Relaxed structures: Im-3m V(100) on F-43m GaSb(100)

4 cells of V(100) on 2 of GaSb(100), with [010] along [001]; the film is strained by +2.5% and +2.5% in the plane and −2.4% along its normal. The learned potential PET-MAD placed the film on the substrate, for up to three pairs of terminations. DFT then relaxed up to 6 Å on each side of the interface, with the rest of the substrate held and the rest of the film rigid, and the same atoms of each slab alone.

The interface (Ga16Sb16V32), relaxed in r2SCAN+rVV10:
64
Lattice="4.3202 4.3202 0 -4.3202 4.3202 0 0 0 48" pbc="T T F"
Ga -4.312 4.32 7.306
Sb -1.821 4.32 7.422
Sb 1.836 4.323 7.426
Ga -2.161 2.16 9.031
Ga 2.159 2.159 9.029
Sb 0 2.151 10.603
Sb -0.001 6.491 10.602
Ga 0 0 12.121
Ga 0 4.32 12.121
Sb -2.16 4.32 13.649
Sb 2.16 4.32 13.649
Ga -2.16 2.16 15.176
Ga 2.16 2.16 15.176
Sb 0 2.16 16.704
Sb 0 6.48 16.704
Ga 0 0 18.231
Ga 0 4.32 18.231
Sb -2.16 4.32 19.759
Sb 2.16 4.32 19.759
Ga -2.16 2.16 21.286
Ga 2.16 2.16 21.286
Sb 0 2.16 22.813
Sb 0 6.48 22.813
Ga 0 0 24.341
Ga 0 4.32 24.341
Sb -2.16 4.314 25.839
Sb 2.16 4.321 25.912
Ga -2.161 2.209 27.389
Ga -2.161 6.426 27.374
Sb 0.006 2.163 29.012
Sb -0.007 6.483 29.012
Ga 2.159 4.32 29.567
V -2.161 2.294 30.77
V -4.205 4.322 30.756
V -0.118 4.323 30.756
V -2.161 6.35 30.784
V -0.002 2.158 32.085
V -2.161 4.318 32.132
V 0 6.479 32.085
V 2.159 4.319 32.158
V 2.159 2.169 33.557
V 0.016 4.316 33.552
V 4.302 4.316 33.552
V 2.159 6.462 33.554
V -0.003 2.153 35.031
V 2.158 4.314 35.032
V -0.002 6.473 35.031
V -2.163 4.312 35.06
V -0.005 4.311 36.456
V -2.165 6.471 36.456
V 2.156 6.471 36.456
V -0.005 8.632 36.456
V -0.005 2.15 37.945
V -2.166 4.31 37.945
V 2.155 4.31 37.945
V -0.005 6.47 37.945
V -0.006 4.308 39.414
V -2.166 6.468 39.414
V 2.154 6.468 39.414
V -0.006 8.628 39.414
V -0.007 2.144 40.686
V -2.167 4.304 40.686
V 2.153 4.304 40.686
V -0.007 6.465 40.686

The strained slab of Im-3m V(100) alone (V32), relaxed in r2SCAN+rVV10:
32
Lattice="4.3202 4.3202 0 -4.3202 4.3202 0 0 0 23.04" pbc="T T F"
V 2.149 2.15 6.612
V -0.011 4.31 6.612
V 4.309 4.31 6.612
V 2.149 6.471 6.612
V -0.01 2.152 7.846
V -2.17 4.312 7.846
V 2.15 4.312 7.846
V -0.01 6.472 7.846
V 2.151 2.154 9.32
V -0.009 4.314 9.32
V 4.311 4.314 9.32
V 2.151 6.474 9.32
V -0.007 2.156 10.805
V -2.167 4.316 10.805
V 2.153 4.316 10.805
V -0.007 6.476 10.805
V 2.154 2.156 12.22
V -0.006 4.316 12.22
V 4.314 4.316 12.22
V 2.154 6.477 12.22
V -0.007 2.155 13.709
V -2.167 4.315 13.709
V 2.153 4.315 13.709
V -0.007 6.475 13.709
V 2.153 2.153 15.179
V -0.008 4.313 15.179
V 4.313 4.313 15.179
V 2.152 6.473 15.179
V -0.009 2.15 16.45
V -2.169 4.31 16.45
V 2.151 4.31 16.45
V -0.009 6.47 16.45

The interface (Ga16Sb16V32), relaxed in r2SCAN+rVV10:
64
Lattice="4.3202 4.3202 0 -4.3202 4.3202 0 0 0 50.4" pbc="T T F"
Sb 2.071 4.321 7.65
Ga 2.164 2.728 9.635
Ga 2.168 5.904 9.638
Sb 0.003 2.159 11.059
Sb 0.004 6.491 11.055
Ga -4.298 4.324 12.61
Ga -0.023 4.326 12.599
Sb -2.16 4.32 14.139
Sb 2.16 4.32 14.139
Ga -2.16 2.16 15.666
Ga 2.16 2.16 15.666
Sb 0 2.16 17.194
Sb 0 6.48 17.194
Ga 0 0 18.721
Ga 0 4.32 18.721
Sb -2.16 4.32 20.249
Sb 2.16 4.32 20.249
Ga -2.16 2.16 21.776
Ga 2.16 2.16 21.776
Sb 0 2.16 23.304
Sb 0 6.48 23.304
Ga 0 0 24.831
Ga 0 4.32 24.831
Sb -2.16 4.32 26.358
Sb 2.16 4.32 26.358
Ga 2.161 2.16 27.79
Ga -2.16 2.159 28.003
Sb 0.164 2.141 29.442
Sb -0.163 6.461 29.443
Ga -0.003 4.287 31.202
Ga 0.009 8.606 31.201
Sb 2.163 6.43 31.523
V 0.262 2.118 32.75
V 2.163 4.14 32.825
V -2.158 4.405 32.825
V -0.255 6.438 32.754
V 0.006 4.276 34.126
V 0.005 8.596 34.127
V -2.155 6.435 34.205
V 2.165 6.436 34.239
V -0.01 2.117 35.622
V -2.152 4.233 35.619
V 2.168 4.32 35.619
V 0.025 6.437 35.623
V 0.011 4.279 37.096
V -2.149 6.439 37.126
V 2.171 6.438 37.097
V 0.011 8.599 37.097
V 0.014 2.12 38.519
V -2.146 4.28 38.519
V 2.174 4.28 38.519
V 0.014 6.441 38.519
V 0.013 4.279 40.008
V -2.147 6.439 40.008
V 2.173 6.439 40.008
V 0.013 8.599 40.008
V 0.012 2.117 41.478
V -2.148 4.277 41.478
V 2.173 4.277 41.478
V 0.013 6.437 41.478
V 0.012 4.274 42.749
V -2.149 6.434 42.749
V 2.172 6.434 42.749
V 0.011 8.594 42.749
